Relaxed surfaces of ScIrSb (Pnma)

Miller indices refer to the conventional cell with roughly a = 6.8 Å, b = 4.4 Å, c = 7.6 Å. A slab's termination, or an adsorbate's site, needn't be the most stable one. Unless it was free, the lattice is the bulk crystal's, which may come from another functional.

A (101) slab (8 Ir, 8 Sb and 8 Sc atoms), relaxed in RPBE:
24
Lattice="4.4269 0 0 0 10.4886 0 0 0 24.3953" pbc="T T F"
Sb 1.107 9.5 7.569
Sb 1.107 3.237 8.07
Ir 3.32 4.811 8.148
Ir 3.32 8.522 8.562
Sc 3.32 0.988 8.684
Sc 1.107 6.474 8.693
Ir 1.107 1.812 10.449
Sc 3.32 4.037 10.455
Sc 1.107 9.434 10.699
Sb 3.32 7.168 10.773
Ir 1.107 5.996 11.626
Sb 3.32 0.973 11.771
Sb 1.107 3.559 12.625
Ir 3.32 9.025 12.769
Sb 1.107 7.852 13.622
Sc 3.32 5.587 13.696
Sc 1.107 0.495 13.941
Ir 3.32 2.72 13.947
Sc 1.107 3.545 15.711
Sc 3.32 8.546 15.702
Ir 1.107 6.499 15.834
Ir 1.107 10.21 16.247
Sb 3.32 1.295 16.325
Sb 3.32 5.521 16.826

A (101) slab with C added as an adsorbate (1 C, 16 Ir, 16 Sb and 16 Sc atoms), relaxed in RPBE with the first 24 atoms held:
49
Lattice="8.8539 0 0 0 10.4886 0 0 0 24.3953" pbc="T T F"
Sb 1.107 9.5 6.319
Sb 5.534 9.5 6.319
Sb 1.107 3.237 6.82
Sb 5.534 3.237 6.82
Ir 3.32 4.811 6.898
Ir 7.747 4.811 6.898
Ir 3.32 8.522 7.312
Ir 7.747 8.522 7.312
Sc 3.32 0.988 7.434
Sc 7.747 0.988 7.434
Sc 1.107 6.474 7.443
Sc 5.534 6.474 7.443
Ir 1.107 1.812 9.199
Ir 5.534 1.812 9.199
Sc 3.32 4.037 9.205
Sc 7.747 4.037 9.205
Sc 1.107 9.434 9.449
Sc 5.534 9.434 9.449
Sb 3.32 7.168 9.523
Sb 7.747 7.168 9.523
Ir 1.107 5.996 10.376
Ir 5.534 5.996 10.376
Sb 3.32 0.973 10.521
Sb 7.747 0.973 10.521
Sb 5.534 3.545 11.338
Sb 1.107 3.574 11.37
Ir 3.303 9.044 11.59
Ir 7.764 9.044 11.59
Sb 1.107 7.787 12.345
Sc 3.378 5.593 12.441
Sc 7.689 5.593 12.441
Sb 5.534 7.836 12.353
Sc 1.107 0.504 12.685
Sc 5.534 0.5 12.694
Ir 3.318 2.738 12.65
Ir 7.749 2.738 12.65
Sc 5.534 3.499 14.409
Sc 1.107 3.43 14.458
Ir 5.534 6.313 14.491
Sc 3.477 8.69 14.507
Sc 7.59 8.69 14.507
Ir 1.107 6.795 14.804
Ir 5.534 0.015 15.077
Sb 3.303 1.445 15.12
Sb 7.764 1.445 15.12
Ir 1.107 10.457 15.214
C 1.106 8.607 15.27
Sb 3.268 5.464 15.526
Sb 7.799 5.464 15.526

A (101) slab (16 Ir, 16 Sb and 16 Sc atoms), relaxed in RPBE with the first 24 atoms held:
48
Lattice="8.8539 0 0 0 10.4886 0 0 0 24.3953" pbc="T T F"
Sb 1.107 9.5 6.319
Sb 5.534 9.5 6.319
Sb 1.107 3.237 6.82
Sb 5.534 3.237 6.82
Ir 3.32 4.811 6.898
Ir 7.747 4.811 6.898
Ir 3.32 8.522 7.312
Ir 7.747 8.522 7.312
Sc 3.32 0.988 7.434
Sc 7.747 0.988 7.434
Sc 1.107 6.474 7.443
Sc 5.534 6.474 7.443
Ir 1.107 1.812 9.199
Ir 5.534 1.812 9.199
Sc 3.32 4.037 9.205
Sc 7.747 4.037 9.205
Sc 1.107 9.434 9.449
Sc 5.534 9.434 9.449
Sb 3.32 7.168 9.523
Sb 7.747 7.168 9.523
Ir 1.107 5.996 10.376
Ir 5.534 5.996 10.376
Sb 3.32 0.973 10.521
Sb 7.747 0.973 10.521
Sb 5.534 3.536 11.339
Sb 1.107 3.586 11.406
Ir 3.312 9.042 11.532
Ir 7.755 9.042 11.532
Sb 5.534 7.839 12.307
Sb 1.107 7.836 12.375
Sc 3.4 5.584 12.478
Sc 7.668 5.584 12.478
Sc 5.534 0.56 12.642
Sc 1.107 0.433 12.724
Ir 3.314 2.74 12.7
Ir 7.753 2.74 12.7
Sc 5.534 3.454 14.4
Ir 5.534 6.262 14.443
Sc 3.609 8.733 14.428
Sc 7.459 8.733 14.428
Sc 1.107 3.564 14.509
Ir 1.107 7.122 14.84
Ir 1.107 9.742 14.984
Ir 5.534 0.296 15.058
Sb 3.066 1.317 15.122
Sb 8.002 1.317 15.122
Sb 3.213 5.708 15.594
Sb 7.854 5.708 15.594

A (101) slab with O added as an adsorbate (16 Ir, 1 O, 16 Sb and 16 Sc atoms), relaxed in RPBE with the first 24 atoms held:
49
Lattice="8.8539 0 0 0 10.4886 0 0 0 24.3953" pbc="T T F"
Sb 1.107 9.5 6.319
Sb 5.534 9.5 6.319
Sb 1.107 3.237 6.82
Sb 5.534 3.237 6.82
Ir 3.32 4.811 6.898
Ir 7.747 4.811 6.898
Ir 3.32 8.522 7.312
Ir 7.747 8.522 7.312
Sc 3.32 0.988 7.434
Sc 7.747 0.988 7.434
Sc 1.107 6.474 7.443
Sc 5.534 6.474 7.443
Ir 1.107 1.812 9.199
Ir 5.534 1.812 9.199
Sc 3.32 4.037 9.205
Sc 7.747 4.037 9.205
Sc 1.107 9.434 9.449
Sc 5.534 9.434 9.449
Sb 3.32 7.168 9.523
Sb 7.747 7.168 9.523
Ir 1.107 5.996 10.376
Ir 5.534 5.996 10.376
Sb 3.32 0.973 10.521
Sb 7.747 0.973 10.521
Sb 5.534 3.592 11.337
Sb 1.107 3.554 11.353
Ir 3.343 9.014 11.533
Ir 7.724 9.014 11.533
Sb 1.107 7.822 12.36
Sc 5.534 0.603 12.495
Ir 3.341 2.719 12.634
Ir 7.726 2.719 12.634
Sc 3.334 5.574 12.56
Sc 7.734 5.574 12.56
Sb 5.534 7.947 12.62
Sc 1.107 0.549 12.707
Sc 1.107 3.278 14.443
Sc 5.534 3.56 14.416
Ir 1.107 6.088 14.388
Ir 5.534 6.267 14.605
Ir 5.534 9.777 14.574
Sc 2.814 8.495 14.845
Sc 8.254 8.495 14.845
Sb 3.595 1.267 15.007
Sb 7.472 1.267 15.007
Ir 1.107 0.448 15.153
Sb 3.302 5.457 15.717
Sb 7.766 5.457 15.717
O 1.107 8.843 15.781

A (101) slab with O added as an adsorbate (16 Ir, 1 O, 16 Sb and 16 Sc atoms), relaxed in RPBE with the first 24 atoms held:
49
Lattice="8.8539 0 0 0 10.4886 0 0 0 24.3953" pbc="T T F"
Sb 1.107 9.5 6.319
Sb 5.534 9.5 6.319
Sb 1.107 3.237 6.82
Sb 5.534 3.237 6.82
Ir 3.32 4.811 6.898
Ir 7.747 4.811 6.898
Ir 3.32 8.522 7.312
Ir 7.747 8.522 7.312
Sc 3.32 0.988 7.434
Sc 7.747 0.988 7.434
Sc 1.107 6.474 7.443
Sc 5.534 6.474 7.443
Ir 1.107 1.812 9.199
Ir 5.534 1.812 9.199
Sc 3.32 4.037 9.205
Sc 7.747 4.037 9.205
Sc 1.107 9.434 9.449
Sc 5.534 9.434 9.449
Sb 3.32 7.168 9.523
Sb 7.747 7.168 9.523
Ir 1.107 5.996 10.376
Ir 5.534 5.996 10.376
Sb 3.32 0.973 10.521
Sb 7.747 0.973 10.521
Sb 1.107 3.534 11.337
Sb 5.534 3.607 11.408
Ir 3.314 9.026 11.515
Ir 7.754 9.027 11.515
Sb 1.107 7.842 12.389
Sb 5.534 7.881 12.384
Sc 3.226 5.575 12.498
Sc 7.84 5.576 12.494
Sc 5.533 0.468 12.599
Ir 3.33 2.703 12.642
Ir 7.738 2.703 12.642
Sc 1.107 0.563 12.713
Sc 1.109 3.263 14.423
Ir 1.108 6.07 14.443
Sc 5.53 3.488 14.517
Ir 5.53 9.58 14.74
Ir 5.533 6.966 14.765
Sc 8.279 8.597 14.849
Sc 2.783 8.595 14.853
Sb 3.645 1.245 15.043
Sb 7.42 1.246 15.042
Ir 1.105 0.483 15.162
Sb 3.46 5.508 15.563
Sb 7.607 5.503 15.555
O 1.104 8.831 15.846
